Relaxed structures from a DFT study of a free-standing (111) film of 5 cation layers cut from monoclinic (P21/c) Hf0.5Zr0.5O2; Hf and Zr in alternate planes, with 5 H2O taken up on each face per 49 Å² cell

They can include metastable forms, forms that only their symmetry keeps from distorting, and reference structures, such as a clean host or a free molecule. Many lattices were held, and may come from another functional. Learned potentials proposed many of the starting structures, and made any amorphous part.

A film (20 H, 10 Hf, 50 O and 10 Zr atoms), relaxed in r2SCAN+rVV10:
90
Lattice="7.2949 0 0 -3.1298 6.7151 0 0 0 34.1" pbc="T T F"
H 4.059 3.175 6.996
O 3.931 2.857 7.892
H 4.532 1.426 8.518
H 4.001 3.666 8.537
H 2.378 2.413 8.632
H 0.989 6.664 8.876
O 4.837 0.593 8.954
O 1.595 2.087 9.115
H 0.871 2.763 9.076
H -1.27 3.73 9.235
H 3.367 5.364 9.218
O 4.014 4.729 9.556
O -0.486 3.486 9.736
H -1.892 5.74 9.731
O -1.081 6.129 10.14
H -0.444 1.971 10.166
O 1.667 5.359 10.609
O -0.288 1.107 10.661
O 3.596 2.099 10.967
Zr 5.083 0.584 11.324
Zr 1.777 1.172 11.268
Hf 3.237 4.179 11.506
Hf -0.127 4.662 11.454
O 1.316 3.181 11.893
O 5.239 4.263 12.036
O 0.089 6.613 12.324
O 3.081 5.955 12.562
O 5.546 1.653 13.047
O 1.137 0.975 13.29
O 3.295 3.379 13.507
O -0.097 4.395 13.672
Zr 5.281 3.42 14.026
Zr 1.412 2.944 14.156
Hf 6.553 0.256 14.294
Hf -0.464 6.476 14.388
O -2.357 5.531 14.741
O 1.524 6.544 14.896
O -0.449 2.211 15.156
O 2.412 1.496 15.42
O 1.883 3.968 15.869
O 4.694 3.259 16.111
O -0.388 5.599 16.326
O 3.478 6.692 16.521
Zr 1.586 5.708 16.9
Zr -2.304 5.226 16.962
Hf 2.847 2.548 17.132
Hf 6.246 2.062 17.192
O 4.348 1.101 17.563
O 0.934 2.156 17.73
O 3.138 4.502 18.006
O -1.303 3.793 18.231
O -1.828 6.265 18.677
O 0.983 5.546 18.958
O 6.317 1.207 19.156
O 2.889 2.264 19.344
Zr 0.999 1.295 19.702
Zr 4.412 0.804 19.8
Hf -0.87 4.831 19.94
Hf 2.552 4.345 20.064
O 0.63 3.398 20.416
O 4.542 4.393 20.562
O 2.527 0.072 20.824
O 2.323 6.106 21.046
O 4.796 1.811 21.526
O 0.439 1.147 21.785
O 2.602 3.489 22.027
O -0.784 4.608 22.193
Zr 4.595 3.601 22.597
Zr 0.665 3.119 22.651
Hf 5.891 0.467 22.752
Hf -1.241 6.599 22.821
O 4.231 5.691 23.132
O 0.832 6.672 23.383
O 6.167 2.405 23.504
O 1.652 1.618 23.944
H 0.991 5.844 23.921
H 2.449 2.012 24.371
O 1.054 4.296 24.381
O 3.809 3.053 24.584
H 4.458 2.41 24.901
H 1.831 4.039 24.887
O -1.038 5.685 24.921
H -0.305 5.018 24.99
O 6.076 0.432 25.091
H 6.742 1.128 25.194
H -1.817 5.385 25.43
H 3.295 6.334 25.534
H 3.862 4.124 25.575
O 3.954 4.955 26.196
H 3.833 4.668 27.104

A film (20 H, 10 Hf, 50 O and 10 Zr atoms), relaxed in r2SCAN+rVV10:
90
Lattice="7.2949 0 0 -3.1298 6.7151 0 0 0 34.1" pbc="T T F"
H 4.056 3.184 7.001
O 3.928 2.866 7.897
H 4.524 1.435 8.522
H 3.995 3.675 8.541
H 2.372 2.423 8.637
H 0.977 6.674 8.881
O 4.826 0.601 8.959
O 1.588 2.098 9.12
H 0.865 2.775 9.08
H -1.273 3.745 9.233
H 3.354 5.37 9.221
O 4.003 4.738 9.559
O -0.49 3.5 9.735
H -1.905 5.748 9.738
O -1.095 6.137 10.147
H -0.454 1.988 10.169
O 1.657 5.368 10.614
O -0.3 1.125 10.666
O 3.585 2.107 10.974
Zr 5.075 0.592 11.328
Zr 1.767 1.18 11.273
Hf 3.227 4.188 11.511
Hf -0.136 4.67 11.459
O 1.307 3.19 11.899
O 5.231 4.263 12.039
O 0.08 6.619 12.328
O 3.082 5.968 12.559
O 5.528 1.656 13.058
O 1.129 0.984 13.294
O 3.283 3.4 13.515
O -0.108 4.399 13.679
Zr 5.272 3.425 14.031
Zr 1.404 2.949 14.162
Hf 6.544 0.259 14.298
Hf -0.471 6.483 14.393
O -2.363 5.539 14.746
O 1.521 6.533 14.897
O -0.456 2.21 15.161
O 2.42 1.508 15.414
O 1.859 3.963 15.887
O 4.686 3.264 16.116
O -0.399 5.628 16.338
O 3.467 6.69 16.532
Zr 1.579 5.707 16.907
Zr -2.31 5.228 16.968
Hf 2.84 2.545 17.141
Hf 6.24 2.061 17.196
O 4.349 1.104 17.569
O 0.934 2.123 17.73
O 3.132 4.492 18.015
O -1.277 3.803 18.21
O -1.865 6.247 18.705
O 0.981 5.553 18.965
O 6.304 1.252 19.187
O 2.881 2.248 19.357
Zr 0.995 1.292 19.713
Zr 4.412 0.797 19.814
Hf -0.868 4.809 19.939
Hf 2.555 4.338 20.079
O 0.646 3.395 20.412
O 4.558 4.311 20.551
O 2.525 0.042 20.828
O 2.349 6.11 21.038
O 4.697 1.739 21.599
O 0.471 1.18 21.813
O 2.589 3.538 22.066
O -0.761 4.577 22.19
Zr 4.616 3.569 22.601
Zr 0.681 3.102 22.685
Hf 5.903 0.443 22.778
Hf -1.207 6.571 22.807
O 4.274 5.713 23.02
O 6.16 2.363 23.509
O 0.861 6.579 23.49
O 1.772 1.591 23.956
H 1.022 5.881 24.157
H 2.565 1.955 24.387
O 0.964 4.145 24.546
O 3.918 3.465 24.611
H 3.138 4.024 24.753
H -0.401 4.902 24.92
O -1.224 5.484 24.89
O 6.153 0.085 25.039
H -1.976 4.862 24.958
H 7.094 0.012 25.243
H 1.024 3.529 25.283
H 5.794 0.851 25.589
H 4.686 2.627 25.764
O 5.201 2.072 26.42
H 4.571 1.82 27.099

A film (20 H, 10 Hf, 50 O and 10 Zr atoms), relaxed in r2SCAN+rVV10:
90
Lattice="7.2949 0 0 -3.1298 6.7151 0 0 0 33.5" pbc="T T F"
H 0.745 5.035 6.984
O 1.557 5.354 7.389
H 4.747 0.271 7.831
H 4.065 1.615 8.316
H 3.474 4.853 8.279
O 4.849 1.063 8.419
H 1.428 5.237 8.378
H 0.855 2.793 8.485
H 2.409 2.957 8.477
O 1.708 2.288 8.563
H -1.413 3.662 8.763
O 3.981 4.369 8.942
O -0.527 3.515 9.137
H -1.957 5.706 9.141
H -0.462 2.003 9.562
O -1.195 6.12 9.593
O -0.297 1.132 10.049
O 1.631 5.381 9.961
O 3.55 2.071 10.463
Zr 5.063 0.606 10.718
Zr 1.737 1.166 10.705
Hf 3.22 4.179 10.895
Hf -0.172 4.657 10.874
O 1.292 3.205 11.313
O 5.211 4.242 11.454
O 0.066 6.584 11.737
O 3.054 5.958 11.941
O 5.526 1.644 12.455
O 1.111 0.973 12.704
O 3.267 3.388 12.93
O -0.136 4.381 13.098
Zr 5.249 3.406 13.446
Zr 1.389 2.945 13.571
Hf 6.521 0.24 13.699
Hf -0.49 6.465 13.801
O -2.386 5.525 14.15
O 1.5 6.521 14.303
O -0.48 2.188 14.57
O 2.394 1.49 14.828
O 1.845 3.954 15.294
O 4.666 3.25 15.529
O -0.418 5.598 15.743
O 3.447 6.675 15.936
Zr 1.557 5.696 16.318
Zr -2.332 5.215 16.378
Hf 2.818 2.534 16.548
Hf 6.219 2.047 16.606
O 4.321 1.088 16.977
O 0.908 2.132 17.144
O 3.109 4.486 17.423
O -1.325 3.78 17.643
O -1.861 6.246 18.098
O 0.954 5.532 18.374
O 6.288 1.195 18.573
O 2.86 2.246 18.761
Zr 0.972 1.279 19.12
Zr 4.385 0.788 19.217
Hf -0.899 4.813 19.356
Hf 2.523 4.327 19.481
O 0.602 3.381 19.832
O 4.514 4.369 19.978
O 2.499 0.053 20.242
O 2.297 6.089 20.461
O 4.763 1.79 20.946
O 0.41 1.129 21.203
O 2.572 3.472 21.445
O -0.814 4.588 21.61
Zr 4.566 3.58 22.014
Zr 0.635 3.1 22.07
Hf 5.862 0.447 22.17
Hf -1.27 6.579 22.238
O 4.202 5.671 22.548
O 0.804 6.649 22.801
O 6.137 2.384 22.921
H 0.962 5.823 23.341
O 1.621 1.597 23.363
H 2.419 1.991 23.79
O 1.022 4.273 23.804
O 3.779 3.03 24
H 4.429 2.388 24.318
H 1.798 4.015 24.311
O -1.068 5.664 24.338
H -0.335 4.997 24.408
O 6.048 0.411 24.506
H 6.714 1.105 24.61
H -1.848 5.365 24.845
H 3.266 6.311 24.948
H 3.833 4.102 24.986
O 3.925 4.933 25.608
H 3.804 4.647 26.516
